Relaxed structures: P63/mmc Ti3AlC2(0001) on Pna21 MgSiN2(010)

10 cells of Ti3AlC2(0001) on 3 of MgSiN2(010), with [1-100] along [100]; the film is strained by −1.0% and −2.7% in the plane and +1.1% along its normal. The learned potential PET-MAD placed the film on the substrate, for up to three pairs of terminations. DFT then relaxed up to 6 Å on each side of the interface, with the rest of the substrate held and the rest of the film rigid, and the same atoms of each slab alone.

The interface (20 Al, 40 C, 36 Mg, 72 N, 36 Si and 60 Ti atoms), relaxed in r2SCAN+rVV10:
264
Lattice="0 5.2609 0 -14.9217 0 0 0 0 50.4" pbc="T T F"
N -14.253 2.891 6.997
N -9.279 2.891 6.997
N -4.306 2.891 6.997
Mg -9.999 4.757 7.152
Mg -5.025 4.757 7.152
Mg -0.051 4.757 7.152
N -12.012 4.677 7.419
N -7.038 4.677 7.419
N -2.064 4.677 7.419
Si -12.716 3.144 7.477
Si -7.742 3.144 7.477
Si -2.768 3.144 7.477
N -12.038 2.048 8.601
N -7.064 2.048 8.601
N -2.09 2.048 8.601
Si -12.505 0.367 8.786
Si -7.532 0.367 8.786
Si -2.558 0.367 8.786
Mg -9.982 2.175 8.769
Mg -5.009 2.175 8.769
Mg -0.035 2.175 8.769
N -14.232 0.256 8.972
N -9.258 0.256 8.972
N -4.284 0.256 8.972
N -11.746 5.019 10.225
N -6.772 5.019 10.225
N -1.798 5.019 10.225
Mg -12.438 3.079 10.424
Mg -7.464 3.079 10.424
Mg -2.49 3.079 10.424
Si -10.015 4.893 10.404
Si -5.041 4.893 10.404
Si -0.067 4.893 10.404
N -14.549 3.203 10.598
N -9.575 3.203 10.598
N -4.601 3.203 10.598
N -14.541 0.576 11.817
N -9.567 0.576 11.817
N -4.593 0.576 11.817
Mg -12.437 0.441 12.032
Mg -7.463 0.441 12.032
Mg -2.489 0.441 12.032
Si -10.012 2.261 12.015
Si -5.038 2.261 12.015
Si -0.065 2.261 12.015
N -11.741 2.373 12.207
N -6.767 2.373 12.207
N -1.793 2.373 12.207
N -14.228 2.888 13.44
N -9.254 2.888 13.44
N -4.28 2.888 13.44
Si -12.499 3 13.632
Si -7.525 3 13.632
Si -2.551 3 13.632
Mg -9.95 4.82 13.615
Mg -4.976 4.82 13.615
Mg -0.003 4.82 13.615
N -12.052 4.688 13.825
N -7.078 4.688 13.825
N -2.104 4.688 13.825
N -12.052 2.057 15.045
N -7.078 2.057 15.045
N -2.104 2.057 15.045
Si -12.499 0.37 15.238
Si -7.525 0.37 15.238
Si -2.551 0.37 15.238
Mg -9.95 2.189 15.255
Mg -4.976 2.189 15.255
Mg -0.003 2.189 15.255
N -14.228 0.257 15.43
N -9.254 0.257 15.43
N -4.28 0.257 15.43
N -11.741 5.004 16.663
N -6.767 5.004 16.663
N -1.793 5.004 16.663
Mg -12.437 3.072 16.838
Mg -7.463 3.072 16.838
Mg -2.489 3.072 16.838
Si -10.012 4.891 16.855
Si -5.038 4.891 16.855
Si -0.065 4.891 16.855
N -14.539 3.204 17.048
N -9.565 3.204 17.048
N -4.591 3.204 17.048
N -14.539 0.573 18.268
N -9.565 0.573 18.268
N -4.591 0.573 18.268
Mg -12.437 0.441 18.477
Mg -7.463 0.441 18.477
Mg -2.489 0.441 18.477
Si -10.012 2.261 18.46
Si -5.038 2.261 18.46
Si -0.065 2.261 18.46
N -11.741 2.373 18.653
N -6.767 2.373 18.653
N -1.793 2.373 18.653
N -14.228 2.888 19.885
N -9.254 2.888 19.885
N -4.28 2.888 19.885
Mg -9.955 4.824 20.045
Si -12.501 2.999 20.067
Si -7.517 3.005 20.086
Si -2.554 2.997 20.09
Mg -4.964 4.825 20.077
Mg -0.007 4.809 20.064
N -12.069 4.688 20.217
N -7.064 4.693 20.26
N -2.11 4.69 20.281
N -12.055 2.049 21.477
N -7.052 2.074 21.51
N -2.128 2.064 21.531
Si -12.512 0.361 21.621
Si -7.508 0.385 21.658
Si -2.544 0.36 21.703
Mg -9.942 2.224 21.707
Mg -4.941 2.202 21.726
Mg -0.027 2.156 21.683
N -9.236 0.304 21.828
N -14.228 0.234 21.894
N -4.269 0.247 21.921
N -11.729 4.91 22.954
N -6.771 5.007 23.093
N -1.745 4.997 23.119
Si -10.025 4.933 23.215
Mg -12.493 3.052 23.272
Mg -7.408 3.046 23.404
Si -0.013 4.845 23.35
Si -5.053 4.917 23.354
N -14.579 3.129 23.471
Mg -2.412 3.052 23.45
N -4.634 3.222 23.544
N -9.505 3.297 23.465
N -9.77 0.702 24.607
Mg -12.146 0.411 24.723
N -4.578 0.624 24.736
Mg -7.738 0.361 24.752
Mg -2.537 0.425 24.819
N -14.387 0.466 24.791
Si -14.83 2.17 24.933
Si -10.075 2.429 24.879
Si -5.082 2.271 24.953
N -11.825 2.447 25.111
N -6.844 2.25 25.419
N -1.629 2.313 25.433
Ti -10.203 0.759 26.944
Ti -11.703 3.417 26.914
Ti -4.27 0.745 27.018
Ti -13.261 0.892 27.028
Ti -8.653 3.44 27.017
Ti -2.749 3.409 26.981
Ti -1.311 0.874 27.121
Ti -5.812 3.422 27.084
Ti -14.773 3.473 27.075
Ti -7.193 0.882 27.186
C -13.22 4.357 28.045
C -11.712 1.696 28.089
C -8.737 1.707 28.122
C -2.796 1.694 28.148
C -10.212 4.32 28.061
C -4.263 4.31 28.107
C -1.32 4.331 28.136
C -14.72 1.736 28.163
C -5.719 1.708 28.199
C -7.238 4.344 28.196
Ti -13.204 2.602 29.407
Ti -10.239 2.584 29.389
Ti -4.249 2.584 29.434
Ti -14.706 5.219 29.435
Ti -11.721 5.21 29.39
Ti -8.748 5.201 29.429
Ti -2.782 5.197 29.435
Ti -7.248 2.599 29.465
Ti -1.291 2.592 29.453
Ti -5.744 5.198 29.459
C -13.208 0.833 30.71
C -10.237 0.83 30.712
C -7.25 0.83 30.735
C -4.261 0.827 30.734
C -1.278 0.828 30.727
C -14.704 3.464 30.724
C -11.721 3.466 30.709
C -8.748 3.459 30.729
C -5.752 3.459 30.743
C -2.77 3.461 30.734
Ti -14.707 1.713 31.819
Ti -11.723 1.713 31.819
Ti -8.739 1.713 31.819
Ti -5.755 1.713 31.819
Ti -2.77 1.713 31.819
Ti -13.215 4.344 31.819
Ti -10.231 4.344 31.819
Ti -7.247 4.344 31.819
Ti -4.262 4.344 31.819
Ti -1.278 4.344 31.819
Al -13.215 2.593 34.113
Al -10.231 2.593 34.113
Al -7.247 2.593 34.113
Al -4.262 2.593 34.113
Al -1.278 2.593 34.113
Al -14.707 5.224 34.113
Al -11.723 5.224 34.113
Al -8.739 5.224 34.113
Al -5.754 5.224 34.113
Al -2.77 5.224 34.113
Ti -14.707 1.713 36.407
Ti -11.723 1.713 36.407
Ti -8.739 1.713 36.407
Ti -5.754 1.713 36.407
Ti -2.77 1.713 36.407
Ti -13.215 4.344 36.407
Ti -10.231 4.344 36.407
Ti -7.246 4.344 36.407
Ti -4.262 4.344 36.407
Ti -1.278 4.344 36.407
C -13.215 0.833 37.51
C -10.231 0.833 37.51
C -7.247 0.833 37.51
C -4.262 0.833 37.51
C -1.278 0.833 37.51
C -14.707 3.464 37.51
C -11.723 3.464 37.51
C -8.739 3.464 37.51
C -5.754 3.464 37.51
C -2.77 3.464 37.51
Ti -13.217 2.586 38.809
Ti -10.232 2.586 38.809
Ti -7.248 2.586 38.809
Ti -4.264 2.586 38.809
Ti -1.279 2.586 38.809
Ti -14.709 5.216 38.809
Ti -11.725 5.216 38.809
Ti -8.74 5.216 38.809
Ti -5.756 5.216 38.809
Ti -2.772 5.216 38.809
C -14.708 1.709 40.1
C -11.724 1.709 40.1
C -8.74 1.709 40.1
C -5.755 1.709 40.1
C -2.771 1.709 40.1
C -13.216 4.339 40.1
C -10.232 4.339 40.1
C -7.247 4.339 40.1
C -4.263 4.339 40.1
C -1.279 4.339 40.1
Ti -13.216 0.828 41.21
Ti -10.232 0.828 41.21
Ti -7.248 0.828 41.21
Ti -4.263 0.828 41.21
Ti -1.279 0.828 41.21
Ti -14.708 3.459 41.21
Ti -11.724 3.459 41.21
Ti -8.74 3.459 41.21
Ti -5.755 3.459 41.21
Ti -2.771 3.459 41.21
Al -13.213 2.568 43.465
Al -10.229 2.568 43.465
Al -7.244 2.568 43.465
Al -4.26 2.568 43.465
Al -1.276 2.568 43.465
Al -14.705 5.198 43.465
Al -11.721 5.198 43.465
Al -8.736 5.198 43.465
Al -5.752 5.198 43.465
Al -2.768 5.198 43.465

The strained slab of P63/mmc Ti3AlC2(0001) alone (20 Al, 40 C and 60 Ti atoms), relaxed in r2SCAN+rVV10:
120
Lattice="0 5.2609 0 -14.9217 0 0 0 0 30.24" pbc="T T F"
Ti -13.181 0.846 6.934
Ti -10.197 0.846 6.934
Ti -7.213 0.846 6.934
Ti -4.228 0.846 6.934
Ti -1.244 0.846 6.934
Ti -14.673 3.477 6.934
Ti -11.689 3.477 6.934
Ti -8.705 3.477 6.934
Ti -5.72 3.477 6.934
Ti -2.736 3.477 6.934
C -14.673 1.729 7.989
C -11.689 1.729 7.989
C -8.705 1.729 7.989
C -5.72 1.729 7.989
C -2.736 1.729 7.989
C -13.181 4.36 7.989
C -10.197 4.36 7.989
C -7.212 4.36 7.989
C -4.228 4.36 7.989
C -1.244 4.36 7.989
Ti -13.181 2.606 9.316
Ti -10.197 2.606 9.316
Ti -7.213 2.606 9.316
Ti -4.228 2.606 9.316
Ti -1.244 2.606 9.316
Ti -14.673 5.236 9.316
Ti -11.689 5.236 9.316
Ti -8.705 5.236 9.316
Ti -5.72 5.236 9.316
Ti -2.736 5.236 9.316
C -13.181 0.853 10.605
C -10.197 0.853 10.605
C -7.212 0.853 10.605
C -4.228 0.853 10.605
C -1.244 0.853 10.605
C -14.673 3.483 10.605
C -11.689 3.483 10.605
C -8.705 3.483 10.605
C -5.72 3.483 10.605
C -2.736 3.483 10.605
Ti -14.673 1.736 11.697
Ti -11.689 1.736 11.697
Ti -8.705 1.736 11.697
Ti -5.72 1.736 11.697
Ti -2.736 1.736 11.697
Ti -13.181 4.366 11.697
Ti -10.197 4.366 11.697
Ti -7.212 4.366 11.697
Ti -4.228 4.366 11.697
Ti -1.244 4.366 11.697
Al -13.181 2.616 13.991
Al -10.197 2.616 13.991
Al -7.212 2.616 13.991
Al -4.228 2.616 13.991
Al -1.244 2.616 13.991
Al -14.673 5.246 13.991
Al -11.689 5.246 13.991
Al -8.704 5.246 13.991
Al -5.72 5.246 13.991
Al -2.736 5.246 13.991
Ti -14.673 1.736 16.285
Ti -11.689 1.736 16.285
Ti -8.704 1.736 16.285
Ti -5.72 1.736 16.285
Ti -2.736 1.736 16.285
Ti -13.181 4.366 16.285
Ti -10.197 4.366 16.285
Ti -7.212 4.366 16.285
Ti -4.228 4.366 16.285
Ti -1.244 4.366 16.285
C -13.181 0.856 17.388
C -10.197 0.856 17.388
C -7.212 0.856 17.388
C -4.228 0.856 17.388
C -1.244 0.856 17.388
C -14.673 3.486 17.388
C -11.689 3.486 17.388
C -8.704 3.486 17.388
C -5.72 3.486 17.388
C -2.736 3.486 17.388
Ti -13.182 2.608 18.686
Ti -10.198 2.608 18.686
Ti -7.214 2.608 18.686
Ti -4.229 2.608 18.686
Ti -1.245 2.608 18.686
Ti -14.675 5.239 18.686
Ti -11.69 5.239 18.686
Ti -8.706 5.239 18.686
Ti -5.722 5.239 18.686
Ti -2.737 5.239 18.686
C -14.674 1.732 19.978
C -11.69 1.732 19.978
C -8.705 1.732 19.978
C -5.721 1.732 19.978
C -2.737 1.732 19.978
C -13.182 4.362 19.978
C -10.198 4.362 19.978
C -7.213 4.362 19.978
C -4.229 4.362 19.978
C -1.245 4.362 19.978
Ti -13.182 0.851 21.088
Ti -10.198 0.851 21.088
Ti -7.213 0.851 21.088
Ti -4.229 0.851 21.088
Ti -1.245 0.851 21.088
Ti -14.674 3.481 21.088
Ti -11.69 3.481 21.088
Ti -8.706 3.481 21.088
Ti -5.721 3.481 21.088
Ti -2.737 3.481 21.088
Al -13.179 2.591 23.342
Al -10.194 2.591 23.342
Al -7.21 2.591 23.342
Al -4.226 2.591 23.342
Al -1.241 2.591 23.342
Al -14.671 5.221 23.342
Al -11.687 5.221 23.342
Al -8.702 5.221 23.342
Al -5.718 5.221 23.342
Al -2.733 5.221 23.342

The interface (20 Al, 40 C, 36 Mg, 72 N, 36 Si and 60 Ti atoms), relaxed in r2SCAN+rVV10:
264
Lattice="0 5.2609 0 -14.9217 0 0 0 0 50.4" pbc="T T F"
N -12.028 2.103 7.027
N -7.054 2.103 7.027
N -2.08 2.103 7.027
Mg -10.006 2.171 7.184
Mg -5.032 2.171 7.184
Mg -0.058 2.171 7.184
N -14.2 0.272 7.423
N -9.226 0.272 7.423
N -4.252 0.272 7.423
Si -12.575 0.647 7.52
Si -7.601 0.647 7.52
Si -2.627 0.647 7.52
N -11.72 4.99 8.651
N -6.746 4.99 8.651
N -1.772 4.99 8.651
Mg -12.447 3.116 8.761
Mg -7.473 3.116 8.761
Mg -2.499 3.116 8.761
Si -9.989 4.886 8.823
Si -5.016 4.886 8.823
Si -0.042 4.886 8.823
N -14.544 3.203 9.005
N -9.571 3.203 9.005
N -4.597 3.203 9.005
N -14.539 0.575 10.243
N -9.565 0.575 10.243
N -4.591 0.575 10.243
Si -10.015 2.266 10.421
Si -5.042 2.266 10.421
Si -0.068 2.266 10.421
Mg -12.431 0.452 10.486
Mg -7.457 0.452 10.486
Mg -2.483 0.452 10.486
N -11.742 2.385 10.615
N -6.768 2.385 10.615
N -1.794 2.385 10.615
N -14.225 2.888 11.848
N -9.251 2.888 11.848
N -4.277 2.888 11.848
Si -12.499 3 12.043
Si -7.525 3 12.043
Si -2.551 3 12.043
Mg -9.95 4.82 12.027
Mg -4.976 4.82 12.027
Mg -0.003 4.82 12.027
N -12.052 4.688 12.236
N -7.078 4.688 12.236
N -2.104 4.688 12.236
N -12.052 2.057 13.456
N -7.078 2.057 13.456
N -2.104 2.057 13.456
Si -12.499 0.37 13.649
Si -7.525 0.37 13.649
Si -2.551 0.37 13.649
Mg -9.95 2.189 13.666
Mg -4.976 2.189 13.666
Mg -0.003 2.189 13.666
N -14.228 0.257 13.841
N -9.254 0.257 13.841
N -4.28 0.257 13.841
N -11.741 5.004 15.074
N -6.767 5.004 15.074
N -1.793 5.004 15.074
Mg -12.437 3.072 15.249
Mg -7.463 3.072 15.249
Mg -2.489 3.072 15.249
Si -10.012 4.891 15.266
Si -5.038 4.891 15.266
Si -0.065 4.891 15.266
N -14.539 3.204 15.459
N -9.565 3.204 15.459
N -4.591 3.204 15.459
N -14.539 0.573 16.679
N -9.565 0.573 16.679
N -4.591 0.573 16.679
Mg -12.437 0.441 16.888
Mg -7.463 0.441 16.888
Mg -2.489 0.441 16.888
Si -10.012 2.261 16.871
Si -5.038 2.261 16.871
Si -0.065 2.261 16.871
N -11.741 2.373 17.064
N -6.767 2.373 17.064
N -1.793 2.373 17.064
N -14.228 2.888 18.296
N -9.254 2.888 18.296
N -4.28 2.888 18.296
Si -12.499 3 18.489
Si -7.525 3 18.489
Si -2.551 3 18.489
Mg -9.95 4.82 18.472
Mg -4.976 4.82 18.472
Mg -0.003 4.82 18.472
N -12.052 4.688 18.681
N -7.078 4.688 18.681
N -2.104 4.688 18.681
N -12.052 2.057 19.901
N -7.078 2.057 19.901
N -2.104 2.057 19.901
Si -12.505 0.367 20.1
Si -7.521 0.365 20.079
Si -2.54 0.373 20.102
Mg -9.947 2.183 20.124
Mg -4.958 2.191 20.13
Mg -0.004 2.2 20.117
N -9.252 0.238 20.268
N -4.268 0.249 20.279
N -14.234 0.266 20.28
N -11.76 4.987 21.53
N -6.741 4.978 21.479
N -1.792 5.044 21.552
Mg -12.469 3.057 21.697
Mg -7.453 3.069 21.685
Mg -2.458 3.095 21.702
Si -10.035 4.869 21.675
Si -5.015 4.891 21.701
Si -0.059 4.924 21.717
N -14.549 3.233 21.921
N -9.542 3.206 21.959
N -4.56 3.214 21.962
N -9.57 0.573 23.029
N -14.501 0.617 23.11
N -4.573 0.582 23.1
Mg -7.502 0.435 23.21
Si -10.032 2.21 23.334
Mg -2.518 0.483 23.424
Si -5.017 2.246 23.364
Si -0.042 2.299 23.356
Mg -12.37 0.388 23.49
N -6.748 2.285 23.456
N -11.741 2.36 23.48
N -1.782 2.427 23.522
Mg -9.587 4.795 24.739
Mg -5.254 4.834 24.749
N -14.185 2.93 24.783
Mg -0.034 4.871 24.808
N -9.286 2.629 24.864
Si -7.538 2.872 24.872
N -4.314 2.865 24.881
N -7.351 4.605 24.921
Si -12.409 2.945 24.971
Si -2.527 3.073 24.958
N -2.2 4.782 25.263
N -11.826 4.641 25.361
Ti -11.743 1.42 27.026
Ti -2.759 1.463 27.028
Ti -14.685 1.599 26.999
Ti -8.767 1.599 26.957
Ti -5.734 1.584 27.011
Ti -7.226 4.269 26.983
Ti -10.357 4.093 27.069
Ti -4.215 4.144 27.085
Ti -13.216 4.178 27.053
Ti -1.317 4.152 27.07
C -10.222 0.609 28.094
C -4.266 0.644 28.122
C -13.238 0.652 28.115
C -7.246 0.716 28.067
C -1.263 0.661 28.103
C -14.711 3.273 28.126
C -8.737 3.289 28.069
C -5.748 3.299 28.098
C -11.749 3.234 28.162
C -2.771 3.248 28.157
Ti -13.22 2.391 29.425
Ti -10.232 2.377 29.409
Ti -7.249 2.426 29.393
Ti -4.265 2.392 29.425
Ti -1.278 2.39 29.421
Ti -14.713 5.032 29.425
Ti -11.725 5.016 29.437
Ti -8.745 5.041 29.395
Ti -5.753 5.05 29.412
Ti -2.771 5.03 29.436
C -14.71 1.52 30.718
C -11.724 1.515 30.714
C -8.738 1.524 30.702
C -5.762 1.529 30.71
C -2.772 1.52 30.716
C -13.218 4.149 30.717
C -10.227 4.146 30.707
C -7.249 4.163 30.696
C -4.268 4.153 30.712
C -1.278 4.15 30.715
Ti -13.216 0.64 31.805
Ti -10.232 0.64 31.805
Ti -7.248 0.64 31.805
Ti -4.263 0.64 31.805
Ti -1.279 0.64 31.805
Ti -14.709 3.27 31.805
Ti -11.724 3.27 31.805
Ti -8.74 3.27 31.805
Ti -5.756 3.27 31.805
Ti -2.771 3.27 31.805
Al -13.216 2.39 34.099
Al -10.232 2.39 34.099
Al -7.248 2.39 34.099
Al -4.263 2.39 34.099
Al -1.279 2.39 34.099
Al -14.708 5.02 34.099
Al -11.724 5.02 34.099
Al -8.74 5.02 34.099
Al -5.755 5.02 34.099
Al -2.771 5.02 34.099
Ti -13.216 0.639 36.393
Ti -10.232 0.639 36.393
Ti -7.247 0.639 36.393
Ti -4.263 0.639 36.393
Ti -1.279 0.639 36.393
Ti -14.708 3.27 36.393
Ti -11.724 3.27 36.393
Ti -8.74 3.27 36.393
Ti -5.755 3.27 36.393
Ti -2.771 3.27 36.393
C -14.709 1.52 37.496
C -11.724 1.52 37.496
C -8.74 1.52 37.496
C -5.755 1.52 37.496
C -2.771 1.52 37.496
C -13.216 4.15 37.496
C -10.232 4.15 37.496
C -7.248 4.15 37.496
C -4.263 4.15 37.496
C -1.279 4.15 37.496
Ti -13.218 2.398 38.795
Ti -10.234 2.398 38.795
Ti -7.249 2.398 38.795
Ti -4.265 2.398 38.795
Ti -1.28 2.398 38.795
Ti -14.71 5.028 38.795
Ti -11.726 5.028 38.795
Ti -8.741 5.028 38.795
Ti -5.757 5.028 38.795
Ti -2.773 5.028 38.795
C -13.217 0.644 40.086
C -10.233 0.644 40.086
C -7.249 0.644 40.086
C -4.264 0.644 40.086
C -1.28 0.644 40.086
C -14.709 3.274 40.086
C -11.725 3.274 40.086
C -8.741 3.274 40.086
C -5.756 3.274 40.086
C -2.772 3.274 40.086
Ti -14.71 1.524 41.196
Ti -11.725 1.524 41.196
Ti -8.741 1.524 41.196
Ti -5.756 1.524 41.196
Ti -2.772 1.524 41.196
Ti -13.217 4.155 41.196
Ti -10.233 4.155 41.196
Ti -7.249 4.155 41.196
Ti -4.264 4.155 41.196
Ti -1.28 4.155 41.196
Al -13.214 2.415 43.45
Al -10.23 2.415 43.45
Al -7.245 2.415 43.45
Al -4.261 2.415 43.45
Al -1.277 2.415 43.45
Al -14.706 5.046 43.45
Al -11.722 5.046 43.45
Al -8.738 5.046 43.45
Al -5.753 5.046 43.45
Al -2.769 5.046 43.45

The interface (20 Al, 40 C, 36 Mg, 72 N, 36 Si and 60 Ti atoms), relaxed in r2SCAN+rVV10:
264
Lattice="0 5.2609 0 -14.9217 0 0 0 0 50.4" pbc="T T F"
N -12.028 2.103 7
N -7.054 2.103 7
N -2.08 2.103 7
Mg -10.006 2.171 7.157
Mg -5.032 2.171 7.157
Mg -0.058 2.171 7.157
N -14.2 0.272 7.396
N -9.226 0.272 7.396
N -4.252 0.272 7.396
Si -12.575 0.647 7.493
Si -7.601 0.647 7.493
Si -2.627 0.647 7.493
N -11.72 4.99 8.624
N -6.746 4.99 8.624
N -1.772 4.99 8.624
Mg -12.447 3.116 8.734
Mg -7.473 3.116 8.734
Mg -2.499 3.116 8.734
Si -9.989 4.886 8.796
Si -5.016 4.886 8.796
Si -0.042 4.886 8.796
N -14.544 3.203 8.977
N -9.571 3.203 8.977
N -4.597 3.203 8.977
N -14.539 0.575 10.216
N -9.565 0.575 10.216
N -4.591 0.575 10.216
Si -10.015 2.266 10.394
Si -5.042 2.266 10.394
Si -0.068 2.266 10.394
Mg -12.431 0.452 10.458
Mg -7.457 0.452 10.458
Mg -2.483 0.452 10.458
N -11.742 2.385 10.587
N -6.768 2.385 10.587
N -1.794 2.385 10.587
N -14.225 2.888 11.821
N -9.251 2.888 11.821
N -4.277 2.888 11.821
Si -12.499 3 12.016
Si -7.525 3 12.016
Si -2.551 3 12.016
Mg -9.95 4.82 11.999
Mg -4.976 4.82 11.999
Mg -0.003 4.82 11.999
N -12.052 4.688 12.209
N -7.078 4.688 12.209
N -2.104 4.688 12.209
N -12.052 2.057 13.429
N -7.078 2.057 13.429
N -2.104 2.057 13.429
Si -12.499 0.37 13.621
Si -7.525 0.37 13.621
Si -2.551 0.37 13.621
Mg -9.95 2.189 13.638
Mg -4.976 2.189 13.638
Mg -0.003 2.189 13.638
N -14.228 0.257 13.814
N -9.254 0.257 13.814
N -4.28 0.257 13.814
N -11.741 5.004 15.046
N -6.767 5.004 15.046
N -1.793 5.004 15.046
Mg -12.437 3.072 15.222
Mg -7.463 3.072 15.222
Mg -2.489 3.072 15.222
Si -10.012 4.891 15.239
Si -5.038 4.891 15.239
Si -0.065 4.891 15.239
N -14.539 3.204 15.431
N -9.565 3.204 15.431
N -4.591 3.204 15.431
N -14.539 0.573 16.651
N -9.565 0.573 16.651
N -4.591 0.573 16.651
Si -10.012 2.261 16.844
Si -5.038 2.261 16.844
Si -0.065 2.261 16.844
Mg -12.437 0.441 16.861
Mg -7.463 0.441 16.861
Mg -2.489 0.441 16.861
N -11.741 2.373 17.036
N -6.767 2.373 17.036
N -1.793 2.373 17.036
N -14.228 2.888 18.269
N -9.254 2.888 18.269
N -4.28 2.888 18.269
Mg -9.95 4.82 18.444
Mg -4.976 4.82 18.444
Mg -0.003 4.82 18.444
Si -12.499 3 18.461
Si -7.525 3 18.461
Si -2.551 3 18.461
N -12.052 4.688 18.654
N -7.078 4.688 18.654
N -2.104 4.688 18.654
N -12.052 2.057 19.874
N -7.078 2.057 19.874
N -2.104 2.057 19.874
Si -12.503 0.368 20.062
Si -7.519 0.372 20.072
Si -2.553 0.369 20.068
Mg -9.946 2.186 20.095
Mg -4.975 2.197 20.078
Mg 0 2.19 20.105
N -4.284 0.27 20.237
N -14.23 0.243 20.25
N -9.251 0.248 20.265
N -11.744 5.005 21.486
N -6.763 5.03 21.505
N -1.803 4.992 21.49
Mg -12.44 3.083 21.681
Mg -7.453 3.096 21.66
Mg -2.496 3.061 21.672
Si -10.02 4.884 21.681
Si -5.027 4.919 21.669
Si -0.08 4.888 21.675
N -14.534 3.213 21.945
N -9.559 3.2 21.911
N -4.582 3.233 21.855
N -14.545 0.591 23.041
N -4.534 0.614 23.049
N -9.602 0.559 23.098
Mg -12.477 0.495 23.276
Mg -7.515 0.482 23.331
Si -9.995 2.243 23.324
Si -0.111 2.229 23.325
Si -5.016 2.282 23.254
Mg -2.434 0.411 23.387
N -6.74 2.383 23.448
N -1.827 2.347 23.483
N -11.722 2.394 23.504
N -9.169 2.866 24.747
N -4.312 2.948 24.703
N -14.27 2.702 24.839
Mg -14.702 4.806 24.809
Mg -10.15 4.757 24.793
Mg -5.022 4.908 24.774
Si -12.519 2.984 24.934
Si -2.521 3.049 24.92
Si -7.411 3.092 24.88
N -12.389 4.717 25.039
N -1.864 4.649 25.092
N -7.052 4.762 25.064
Al -5.088 2.46 26.553
Al -9.122 2.381 26.706
Al -7.134 0.351 26.76
Al -14.582 2.302 26.769
Al -12.754 5.031 26.932
Al -1.511 4.894 26.959
Al -11.74 2.287 27.149
Al -2.395 2.186 27.183
Al -9.998 5.177 27.304
Al -4.188 5.23 27.253
Ti -14.571 0.687 29.124
Ti -10.101 3.312 29.228
Ti -7.108 3.336 29.185
Ti -4.116 3.31 29.202
Ti -11.585 0.685 29.303
Ti -8.568 0.725 29.286
Ti -5.637 0.727 29.291
Ti -2.635 0.666 29.31
Ti -13.078 3.324 29.264
Ti -1.128 3.312 29.266
C -13.098 1.572 30.335
C -1.118 1.564 30.338
C -14.566 4.221 30.315
C -8.584 4.21 30.325
C -5.626 4.21 30.316
C -10.082 1.576 30.37
C -7.102 1.62 30.363
C -4.129 1.575 30.368
C -11.583 4.192 30.361
C -2.632 4.18 30.357
Ti -14.567 2.448 31.634
Ti -2.626 2.448 31.646
Ti -11.587 2.451 31.648
Ti -8.597 2.467 31.641
Ti -5.613 2.468 31.639
Ti -13.085 5.086 31.637
Ti -10.085 5.081 31.647
Ti -7.105 5.084 31.643
Ti -4.129 5.078 31.647
Ti -1.129 5.082 31.637
C -14.567 0.701 32.936
C -11.583 0.701 32.936
C -8.598 0.701 32.936
C -5.614 0.701 32.936
C -2.63 0.701 32.936
C -13.075 3.332 32.936
C -10.091 3.332 32.936
C -7.106 3.332 32.936
C -4.122 3.332 32.936
C -1.137 3.332 32.936
Ti -13.075 1.582 34.038
Ti -10.09 1.582 34.038
Ti -7.106 1.582 34.038
Ti -4.122 1.582 34.038
Ti -1.137 1.582 34.038
Ti -14.567 4.212 34.038
Ti -11.583 4.212 34.038
Ti -8.598 4.212 34.038
Ti -5.614 4.212 34.038
Ti -2.63 4.212 34.038
Al -14.567 2.462 36.332
Al -11.583 2.462 36.332
Al -8.598 2.462 36.332
Al -5.614 2.462 36.332
Al -2.63 2.462 36.332
Al -13.075 5.093 36.332
Al -10.091 5.093 36.332
Al -7.106 5.093 36.332
Al -4.122 5.093 36.332
Al -1.138 5.093 36.332
Ti -13.075 1.582 38.626
Ti -10.09 1.582 38.626
Ti -7.106 1.582 38.626
Ti -4.122 1.582 38.626
Ti -1.137 1.582 38.626
Ti -14.567 4.212 38.626
Ti -11.582 4.212 38.626
Ti -8.598 4.212 38.626
Ti -5.614 4.212 38.626
Ti -2.63 4.212 38.626
C -14.566 0.701 39.722
C -11.582 0.701 39.722
C -8.598 0.701 39.722
C -5.613 0.701 39.722
C -2.629 0.701 39.722
C -13.074 3.332 39.722
C -10.09 3.332 39.722
C -7.105 3.332 39.722
C -4.121 3.332 39.722
C -1.137 3.332 39.722
Ti -14.569 2.455 41.015
Ti -11.584 2.455 41.015
Ti -8.6 2.455 41.015
Ti -5.616 2.455 41.015
Ti -2.631 2.455 41.015
Ti -13.076 5.086 41.015
Ti -10.092 5.086 41.015
Ti -7.108 5.086 41.015
Ti -4.123 5.086 41.015
Ti -1.139 5.086 41.015
C -13.075 1.574 42.339
C -10.091 1.574 42.339
C -7.106 1.574 42.339
C -4.122 1.574 42.339
C -1.138 1.574 42.339
C -14.567 4.205 42.339
C -11.583 4.205 42.339
C -8.599 4.205 42.339
C -5.614 4.205 42.339
C -2.63 4.205 42.339
Ti -14.569 0.693 43.423
Ti -11.584 0.693 43.423
Ti -8.6 0.693 43.423
Ti -5.616 0.693 43.423
Ti -2.631 0.693 43.423
Ti -13.076 3.324 43.423
Ti -10.092 3.324 43.423
Ti -7.108 3.324 43.423
Ti -4.123 3.324 43.423
Ti -1.139 3.324 43.423
